Relaxed structures from a DFT study of CH2CHCCH adsorbed on Al/Ir-terminated IrAl(110)

They can include metastable forms and reference structures, such as a clean host or a free molecule. Learned potentials proposed many of the starting structures, and made any amorphous part.

A slab (Al32C4H4Ir32), relaxed in rev-vdW-DF2 with the first 32 atoms held:
72
Lattice="10.4141 0 0 -3.4714 9.8185 0 0 0 25" pbc="T T F"
Ir 0.868 1.227 6
Al 3.471 1.227 6
Ir 6.075 1.227 6
Al 8.678 1.227 6
Al 0 3.682 6
Ir 2.603 3.682 6
Al 5.207 3.682 6
Ir 7.81 3.682 6
Ir -0.868 6.136 6
Al 1.736 6.136 6
Ir 4.339 6.136 6
Al 6.943 6.136 6
Al -1.736 8.591 6
Ir 0.868 8.591 6
Al 3.471 8.591 6
Ir 6.075 8.591 6
Al 0 0 8.126
Ir 2.603 0 8.126
Al 5.207 0 8.126
Ir 7.81 0 8.126
Ir -0.868 2.455 8.126
Al 1.736 2.455 8.126
Ir 4.339 2.455 8.126
Al 6.943 2.455 8.126
Al -1.736 4.909 8.126
Ir 0.868 4.909 8.126
Al 3.471 4.909 8.126
Ir 6.075 4.909 8.126
Ir -2.603 7.364 8.126
Al 0 7.364 8.126
Ir 2.603 7.364 8.126
Al 5.207 7.364 8.126
Al 3.455 1.217 10.24
Ir 6.087 1.191 10.196
Ir 0.827 1.265 10.233
Ir 2.603 3.687 10.201
Ir 7.838 3.666 10.223
Ir -0.862 6.144 10.195
Ir 4.375 6.117 10.232
Ir 0.876 8.586 10.203
Ir 6.044 8.602 10.217
Al 8.668 1.212 10.277
Al 0.019 3.711 10.283
Al 5.205 3.681 10.288
Al 1.753 6.143 10.257
Al 6.949 6.136 10.274
Al -1.734 8.604 10.268
Al 3.47 8.566 10.306
Ir 2.626 0.021 12.276
Ir 4.273 2.395 12.254
Al 6.787 2.393 12.338
Ir 6.096 4.924 12.346
Ir 0.907 4.958 12.282
Ir 2.591 7.333 12.296
Ir -2.583 7.376 12.269
Ir 7.883 0.052 12.423
Ir 9.512 2.43 12.366
Al -3.396 9.792 12.444
Al 1.711 2.476 12.527
Al 3.498 4.886 12.529
Al -1.663 4.993 12.459
Al 5.198 7.367 12.516
Al 1.751 9.776 12.527
Al 0.002 7.4 12.563
C 8.246 3.131 13.861
C 7.132 3.945 13.919
C 8.201 0.71 14.508
C 8.93 2.03 14.469
H 6.641 4.018 14.9
H 7.221 0.804 15.001
H 5.317 9.771 15.044
H -0.671 2.216 15.177

A slab (Al32C4H4Ir32), relaxed in rev-vdW-DF2 with the first 32 atoms held:
72
Lattice="10.4141 0 0 -3.4714 9.8185 0 0 0 25" pbc="T T F"
Ir 0.868 1.227 6
Al 3.471 1.227 6
Ir 6.075 1.227 6
Al 8.678 1.227 6
Al 0 3.682 6
Ir 2.603 3.682 6
Al 5.207 3.682 6
Ir 7.81 3.682 6
Ir -0.868 6.136 6
Al 1.736 6.136 6
Ir 4.339 6.136 6
Al 6.943 6.136 6
Al -1.736 8.591 6
Ir 0.868 8.591 6
Al 3.471 8.591 6
Ir 6.075 8.591 6
Al 0 0 8.126
Ir 2.603 0 8.126
Al 5.207 0 8.126
Ir 7.81 0 8.126
Ir -0.868 2.455 8.126
Al 1.736 2.455 8.126
Ir 4.339 2.455 8.126
Al 6.943 2.455 8.126
Al -1.736 4.909 8.126
Ir 0.868 4.909 8.126
Al 3.471 4.909 8.126
Ir 6.075 4.909 8.126
Ir -2.603 7.364 8.126
Al 0 7.364 8.126
Ir 2.603 7.364 8.126
Al 5.207 7.364 8.126
Ir 0.868 1.227 10.218
Ir 6.074 1.228 10.202
Ir 2.608 3.688 10.197
Ir 7.846 3.657 10.224
Ir -0.869 6.137 10.202
Ir 4.339 6.137 10.2
Ir 0.831 8.617 10.22
Ir 6.07 8.585 10.198
Al 3.47 1.235 10.285
Al 8.676 1.218 10.278
Al 0.008 3.687 10.278
Al 5.223 3.69 10.26
Al 6.941 6.119 10.261
Al 1.737 6.154 10.26
Al -1.744 8.591 10.285
Al 3.455 8.584 10.26
Ir 2.582 0.015 12.336
Ir -0.843 2.437 12.316
Ir 4.373 2.492 12.268
Ir 0.889 4.95 12.267
Ir 6.082 4.905 12.277
Ir 7.787 7.321 12.269
Ir 2.594 7.37 12.276
Ir 4.307 9.785 12.267
Al 5.186 0.004 12.505
Al 1.808 2.548 12.468
Al 6.963 2.455 12.516
Al -1.729 4.89 12.516
Al 3.493 4.943 12.549
Al 5.183 7.333 12.55
Al -0.01 7.381 12.503
Al 6.879 9.72 12.47
C 0.309 1.628 13.881
C 1.463 0.809 13.98
H -0.116 1.934 14.847
H 0.091 9.044 15.047
C 1.893 0.513 15.356
C -0.559 9.559 15.756
H 1.284 0.997 16.131
H -0.351 9.427 16.818

A slab (Al32C4H4Ir32), relaxed in rev-vdW-DF2 with the first 32 atoms held:
72
Lattice="10.4141 0 0 -3.4714 9.8185 0 0 0 25" pbc="T T F"
Ir 0.868 1.227 6
Al 3.471 1.227 6
Ir 6.075 1.227 6
Al 8.678 1.227 6
Al 0 3.682 6
Ir 2.603 3.682 6
Al 5.207 3.682 6
Ir 7.81 3.682 6
Ir -0.868 6.136 6
Al 1.736 6.136 6
Ir 4.339 6.136 6
Al 6.943 6.136 6
Al -1.736 8.591 6
Ir 0.868 8.591 6
Al 3.471 8.591 6
Ir 6.075 8.591 6
Al 0 0 8.126
Ir 2.603 0 8.126
Al 5.207 0 8.126
Ir 7.81 0 8.126
Ir -0.868 2.455 8.126
Al 1.736 2.455 8.126
Ir 4.339 2.455 8.126
Al 6.943 2.455 8.126
Al -1.736 4.909 8.126
Ir 0.868 4.909 8.126
Al 3.471 4.909 8.126
Ir 6.075 4.909 8.126
Ir -2.603 7.364 8.126
Al 0 7.364 8.126
Ir 2.603 7.364 8.126
Al 5.207 7.364 8.126
Ir 0.871 1.227 10.199
Ir 6.112 1.223 10.204
Ir 2.597 3.686 10.207
Al 5.204 3.66 10.235
Ir 7.827 3.682 10.197
Ir 4.284 6.139 10.204
Ir -0.888 6.163 10.242
Ir 0.899 8.561 10.242
Ir 6.075 8.592 10.208
Al 3.479 1.232 10.268
Al 8.699 1.245 10.274
Al 0.005 3.693 10.259
Al 1.72 6.132 10.334
Al 6.961 6.121 10.285
Al -1.735 8.6 10.271
Al 3.468 8.595 10.27
Ir 6.057 4.793 12.248
Al 5.258 7.16 12.24
Ir 2.608 0.011 12.271
Ir -0.824 2.483 12.282
Ir 4.352 2.47 12.276
Ir 0.842 4.869 12.309
Ir -2.592 7.417 12.344
Ir 4.34 9.814 12.293
Al 5.18 0.074 12.435
Al 3.433 4.879 12.507
Al 8.648 4.911 12.524
Al 0.009 7.344 12.492
Ir 2.663 7.468 12.477
Al 0.027 0.068 12.56
Al 1.767 2.447 12.562
Al 6.978 2.414 12.554
C 5.039 8.559 13.799
C 6.362 8.032 13.882
C 3.923 7.76 14.396
C 2.565 8.182 14.569
H 2.373 9.252 14.715
H 6.572 7.417 14.77
H 4.225 6.835 14.907
H 1.932 7.542 15.188

A slab (Al32C4H4Ir32), relaxed in rev-vdW-DF2 with the first 32 atoms held:
72
Lattice="10.4141 0 0 -3.4714 9.8185 0 0 0 25" pbc="T T F"
Ir 0.868 1.227 6
Al 3.471 1.227 6
Ir 6.075 1.227 6
Al 8.678 1.227 6
Al 0 3.682 6
Ir 2.603 3.682 6
Al 5.207 3.682 6
Ir 7.81 3.682 6
Ir -0.868 6.136 6
Al 1.736 6.136 6
Ir 4.339 6.136 6
Al 6.943 6.136 6
Al -1.736 8.591 6
Ir 0.868 8.591 6
Al 3.471 8.591 6
Ir 6.075 8.591 6
Al 0 0 8.126
Ir 2.603 0 8.126
Al 5.207 0 8.126
Ir 7.81 0 8.126
Ir -0.868 2.455 8.126
Al 1.736 2.455 8.126
Ir 4.339 2.455 8.126
Al 6.943 2.455 8.126
Al -1.736 4.909 8.126
Ir 0.868 4.909 8.126
Al 3.471 4.909 8.126
Ir 6.075 4.909 8.126
Ir -2.603 7.364 8.126
Al 0 7.364 8.126
Ir 2.603 7.364 8.126
Al 5.207 7.364 8.126
Ir 0.846 1.234 10.203
Ir 6.084 1.222 10.2
Ir 2.571 3.715 10.229
Al 5.2 3.677 10.242
Ir 7.825 3.658 10.212
Ir -0.862 6.126 10.235
Ir 4.333 6.141 10.205
Ir 0.878 8.592 10.191
Ir 6.108 8.569 10.218
Al 3.483 1.242 10.263
Al 8.672 1.199 10.256
Al -0.007 3.681 10.281
Al 1.743 6.145 10.296
Al 6.937 6.141 10.306
Al -1.73 8.598 10.276
Al 3.484 8.589 10.266
Ir 2.64 0.027 12.257
Ir 4.377 2.48 12.276
Ir 6.002 4.858 12.269
Ir 2.622 7.395 12.294
Ir 4.35 9.815 12.274
Al 1.841 2.42 12.449
Ir -0.808 2.478 12.38
Ir 0.822 4.844 12.417
Al 8.501 4.934 12.426
Ir -2.576 7.441 12.372
Al 0.048 7.399 12.397
Al 0.011 0.035 12.511
Al 5.223 0.038 12.536
Al 6.973 2.439 12.539
Al 5.229 7.35 12.5
Al 3.433 4.917 12.55
C -0.008 3.464 14.021
C -0.44 4.808 14.083
C -1.691 6.992 14.368
H -0.798 7.6 14.621
C -1.434 5.552 14.654
H 0.576 3.034 14.845
H -2.496 7.383 15.002
H 8.33 5.055 15.386

A slab (Al32C4H4Ir32), relaxed in rev-vdW-DF2 with the first 32 atoms held:
72
Lattice="10.4141 0 0 -3.4714 9.8185 0 0 0 25" pbc="T T F"
Ir 0.868 1.227 6
Al 3.471 1.227 6
Ir 6.075 1.227 6
Al 8.678 1.227 6
Al 0 3.682 6
Ir 2.603 3.682 6
Al 5.207 3.682 6
Ir 7.81 3.682 6
Ir -0.868 6.136 6
Al 1.736 6.136 6
Ir 4.339 6.136 6
Al 6.943 6.136 6
Al -1.736 8.591 6
Ir 0.868 8.591 6
Al 3.471 8.591 6
Ir 6.075 8.591 6
Al 0 0 8.126
Ir 2.603 0 8.126
Al 5.207 0 8.126
Ir 7.81 0 8.126
Ir -0.868 2.455 8.126
Al 1.736 2.455 8.126
Ir 4.339 2.455 8.126
Al 6.943 2.455 8.126
Al -1.736 4.909 8.126
Ir 0.868 4.909 8.126
Al 3.471 4.909 8.126
Ir 6.075 4.909 8.126
Ir -2.603 7.364 8.126
Al 0 7.364 8.126
Ir 2.603 7.364 8.126
Al 5.207 7.364 8.126
Ir 6.074 1.234 10.198
Ir 2.602 3.689 10.193
Ir 7.843 3.66 10.221
Ir -0.874 6.136 10.199
Ir 4.335 6.14 10.2
Ir 6.065 8.584 10.189
Ir 0.919 1.187 10.272
Al 8.68 1.227 10.282
Al 3.486 1.257 10.273
Al 0.004 3.679 10.282
Al 5.225 3.702 10.251
Al 6.936 6.118 10.255
Al 1.736 6.153 10.256
Al -1.752 8.571 10.289
Ir 0.804 8.638 10.26
Al 3.455 8.583 10.257
Ir 4.366 2.524 12.257
Ir 9.525 2.474 12.342
Ir 0.885 4.95 12.267
Ir 6.068 4.921 12.28
Ir 7.767 7.318 12.276
Ir 2.578 7.373 12.275
Ir 4.294 9.791 12.269
Al 5.237 0.024 12.422
Al -0.029 7.315 12.442
Al 6.806 9.717 12.396
Ir 2.57 0.036 12.483
Al 6.95 2.475 12.526
Al 1.786 2.609 12.454
Al 8.666 4.896 12.535
Al 3.482 4.961 12.57
Al 5.162 7.34 12.574
C 1.305 0.923 13.924
C 0.135 1.649 13.948
C 3.503 0.096 14.625
C -1.38 9.779 14.631
H 3.945 1.091 14.719
H -0.291 1.83 14.945
H -1.853 8.864 15.005
H 0.629 9.086 15.014
